Relaxed crystal structures

YAl (Pm-3m), relaxed in r2SCAN:
{"group": "Pm-3m", "cell": {"a": 3.602}, "sites": [["Y", "1a", 0, 0, 0], ["Al", "1b", 0.5, 0.5, 0.5]]}

YZnSi (P-6m2), relaxed in r2SCAN:
{"group": "P-6m2", "cell": {"a": 4.083, "c": 4.07}, "sites": [["Y", "1a", 0, 0, 0], ["Zn", "1d", "1/3", "2/3", 0.5], ["Si", "1f", "2/3", "1/3", 0.5]]}

YScAl2 (Fm-3m), relaxed in r2SCAN:
{"group": "Fm-3m", "cell": {"a": 6.979}, "sites": [["Y", "4a", 0, 0, 0], ["Sc", "4b", 0.5, 0.5, 0.5], ["Al", "8c", 0.25, 0.25, 0.25]]}

YZnAlSi (Pmmm), relaxed in r2SCAN:
{"group": "Pmmm", "cell": {"a": 4.156, "b": 4.052, "c": 4.33}, "sites": [["Y", "1a", 0, 0, 0], ["Zn", "1g", 0, 0.5, 0.5], ["Al", "1d", 0.5, 0, 0.5], ["Si", "1f", 0.5, 0.5, 0]]}

YZnAlSi (Pmm2), relaxed in r2SCAN:
{"group": "Pmm2", "cell": {"a": 3.997, "b": 3.927, "c": 4.938}, "sites": [["Y", "1a", 0, 0, 0], ["Zn", "1b", 0, 0.5, 0.5007], ["Al", "1c", 0.5, 0, 0.5155], ["Si", "1d", 0.5, 0.5, 0.1617]]}

YAl3 (I4/mmm), relaxed in r2SCAN:
{"group": "I4/mmm", "cell": {"a": 4.177, "c": 9.141}, "sites": [["Y", "2a", 0, 0, 0], ["Al", "2b", 0, 0, 0.5], ["Al", "4d", 0, 0.5, 0.25]]}
